Relaxed structures from a DFT study of hexafluorobutadiene adsorbed on bare bixbyite In2O3(111)

They can include metastable forms and reference structures, such as a clean host or a free molecule. Learned potentials proposed many of the starting structures, and made any amorphous part.

A slab (C4F6In48O72), relaxed in r2SCAN+rVV10 with the first 40 atoms held:
130
Lattice="14.3236 0 0 -7.1618 12.4046 0 0 0 29" pbc="T T F"
O -0.072 6.263 5
O 1.769 9.211 5
O -1.705 9.331 5
O 3.417 6.011 5.369
O -3.668 6.436 5.37
O 0.243 12.359 5.369
O 10.505 0.03 5.508
O 8.788 2.981 5.468
O 1.933 3.287 5.507
O 5.347 3.3 5.468
O 7.343 6.12 5.468
O 9.039 9.083 5.508
In -0.003 8.268 5.784
In 6.966 1.944 5.857
In 9.152 5.06 5.857
In 5.36 5.396 5.857
In -1.804 5.543 5.966
In 3.259 8.071 5.965
In -1.462 11.191 5.966
In 10.611 2.016 6.104
In 3.6 2.203 6.105
In 1.517 5.307 6.093
In 7.268 8.181 6.105
In -3.327 8.433 6.094
In 1.802 11.065 6.093
In 0.326 2.225 6.333
In -5.4 11.005 6.333
In 5.066 11.575 6.333
O 1.904 0.682 6.372
O 12.775 1.308 6.37
O 6.798 10.41 6.373
O 5.116 0.781 6.595
O 11.085 4.04 6.595
O 5.277 7.579 6.595
O -0.346 4.232 6.854
O 3.665 9.989 6.854
O -3.326 10.585 6.854
O 1.596 7.308 7.069
O -1.633 7.364 7.07
O 0.03 10.133 7.069
O 7.231 2.197 7.964
O 5.458 5.051 7.962
O 8.795 5.154 7.958
O 10.52 1.817 8.244
O 7.49 8.201 8.241
O 3.467 2.379 8.252
O 1.925 4.866 8.402
O -3.912 8.296 8.398
O 1.971 11.64 8.383
O 0.312 1.992 8.497
O -5.591 11.14 8.483
O 5.29 11.685 8.499
In 5.37 1.297 8.736
In 10.504 3.999 8.729
In 2.042 0.82 8.782
In 12.573 1.372 8.771
In 5.599 7.13 8.752
In 6.851 10.205 8.785
In 0.004 4.145 8.973
In 7.159 4.132 8.977
In -3.584 10.321 8.974
In 3.566 10.33 8.976
In 1.743 6.92 9.118
In -2.042 7.426 9.122
In 0.287 10.458 9.117
In 8.715 1.143 9.195
In 3.814 4.296 9.168
In 8.968 6.955 9.17
O -1.944 3.424 9.545
O -0.303 6.253 9.548
O 1.856 8.999 9.517
O -1.599 9.535 9.54
O 5.201 9.049 9.611
O -3.259 12.384 9.568
O 6.817 0.062 9.742
O 10.86 5.87 9.727
O 3.803 6.478 9.723
O 5.521 3.106 9.997
O 8.871 3.224 10.002
O 7.089 6.066 10
O 1.607 0.843 10.932
O 12.743 1.06 10.893
O 7.215 10.52 10.871
O 3.494 10.689 11.105
O 0.274 3.901 11.189
O -3.903 10.184 11.186
O 3.262 4.247 11.315
O 9.204 7.452 11.311
O 9.056 0.706 11.355
O 1.559 6.941 11.63
O -1.927 7.585 11.628
O 0.354 10.269 11.637
In -1.707 3.073 11.706
In -0.317 6.063 11.684
In 2.078 9.102 11.654
In -1.754 9.654 11.681
In -3.689 12.312 11.717
In 5.343 9.573 11.843
In 7.086 0.071 11.873
In 1.894 2.757 11.862
In 10.717 6.077 11.862
In 3.711 6.27 11.859
In 8.628 9.363 11.918
In 7.078 12.358 11.927
In 11.036 0.195 11.986
In 8.938 2.885 12.104
In 5.218 3.229 12.096
In 7.344 6.291 12.1
O 6.981 2.133 12.514
O -1.934 5 12.48
O 8.979 4.974 12.508
O 5.519 5.295 12.515
O 3.813 8.253 12.471
O -1.874 11.593 12.476
O 3.673 1.842 12.551
O 10.898 2.256 12.598
O 6.93 8.312 12.585
O 5.434 11.472 12.874
O -5.529 11.365 13.135
O 0.273 1.852 13.179
C 0.336 1.822 14.527
C -5.406 11.332 14.476
F -4.52 10.331 14.804
F 13.698 0.997 15.009
F 0.057 3.069 15.013
C 2.29 0.226 15.069
C 1.703 1.423 15.076
F 7.743 10.98 15.053
F 3.54 0.134 15.516
F 2.414 2.465 15.517

A slab (C4F6In48O72), relaxed in r2SCAN+rVV10 with the first 40 atoms held:
130
Lattice="14.3236 0 0 -7.1618 12.4046 0 0 0 29" pbc="T T F"
O -0.072 6.263 5
O 1.769 9.211 5
O -1.705 9.331 5
O 3.417 6.011 5.369
O -3.668 6.436 5.37
O 0.243 12.359 5.369
O 10.505 0.03 5.508
O 8.788 2.981 5.468
O 1.933 3.287 5.507
O 5.347 3.3 5.468
O 7.343 6.12 5.468
O 9.039 9.083 5.508
In -0.003 8.268 5.784
In 6.966 1.944 5.857
In 9.152 5.06 5.857
In 5.36 5.396 5.857
In -1.804 5.543 5.966
In 3.259 8.071 5.965
In -1.462 11.191 5.966
In 10.611 2.016 6.104
In 3.6 2.203 6.105
In 1.517 5.307 6.093
In 7.268 8.181 6.105
In -3.327 8.433 6.094
In 1.802 11.065 6.093
In 0.326 2.225 6.333
In -5.4 11.005 6.333
In 5.066 11.575 6.333
O 1.904 0.682 6.372
O 12.775 1.308 6.37
O 6.798 10.41 6.373
O 5.116 0.781 6.595
O 11.085 4.04 6.595
O 5.277 7.579 6.595
O -0.346 4.232 6.854
O 3.665 9.989 6.854
O -3.326 10.585 6.854
O 1.596 7.308 7.069
O -1.633 7.364 7.07
O 0.03 10.133 7.069
O 7.232 2.198 7.96
O 5.45 5.051 7.97
O 8.804 5.151 7.964
O 10.518 1.821 8.241
O 3.467 2.377 8.252
O 7.479 8.198 8.254
O 1.932 4.873 8.382
O -3.918 8.306 8.428
O 1.97 11.65 8.371
O 0.316 1.985 8.497
O -5.587 11.128 8.503
O 5.297 11.67 8.488
In 5.374 1.304 8.731
In 5.584 7.123 8.748
In 2.042 0.822 8.812
In 12.572 1.375 8.787
In 10.532 3.993 8.758
In 6.859 10.213 8.802
In 0 4.149 8.975
In 7.156 4.126 8.964
In -3.545 10.34 8.959
In 3.56 10.346 8.959
In 1.746 6.919 9.107
In -2.041 7.433 9.124
In 0.298 10.463 9.114
In 8.718 1.151 9.191
In 3.791 4.279 9.198
In 8.962 6.948 9.166
O -0.297 6.298 9.531
O 1.872 9.001 9.51
O -1.574 9.532 9.538
O -1.93 3.412 9.594
O 5.2 9.055 9.617
O -3.23 12.387 9.559
O 6.826 0.066 9.74
O 3.799 6.467 9.734
O 10.833 5.893 9.754
O 5.519 3.109 10
O 8.866 3.233 10.005
O 7.087 6.066 10.01
O 12.69 0.956 10.844
O 1.656 0.763 10.945
O 7.18 10.444 10.972
O 0.363 4.022 11.099
O 3.46 10.722 11.091
O -3.827 10.196 11.152
O 9.055 0.709 11.349
O 3.259 4.214 11.373
O 9.084 7.419 11.398
O -1.944 7.582 11.633
In 2.083 9.093 11.646
O 0.374 10.275 11.636
In -0.295 6.046 11.664
O 1.573 6.967 11.668
In -1.712 9.649 11.683
In -3.647 12.34 11.723
In -1.524 2.983 11.844
In 8.738 9.393 11.831
In 5.266 9.688 11.772
In 7.091 0.084 11.872
In 10.763 6.051 11.886
In 3.703 6.251 11.863
In 14.235 0.055 12.048
In 11.035 0.222 11.995
In 1.805 2.718 11.985
In 8.983 2.844 12.1
In 5.191 3.208 12.099
In 7.407 6.114 12.092
O 3.877 8.264 12.413
O 6.989 2.149 12.506
O 9.06 4.921 12.537
O -1.889 4.975 12.483
O 5.544 5.295 12.517
O -1.85 11.586 12.487
O 3.667 1.836 12.592
O 10.932 2.253 12.609
O 0.068 1.972 12.922
O 5.413 11.467 12.93
O 6.952 8.352 12.971
O -5.493 11.322 13.18
F -4.843 9.391 14.083
C 6.84 8.224 14.309
C -5.372 10.735 14.351
F 5.707 7.552 14.623
F 7.864 7.398 14.75
C 6.812 9.527 15.109
C 7.681 10.538 15.133
F -4.437 11.302 15.127
F 5.709 9.661 15.838
F 7.385 11.621 15.848
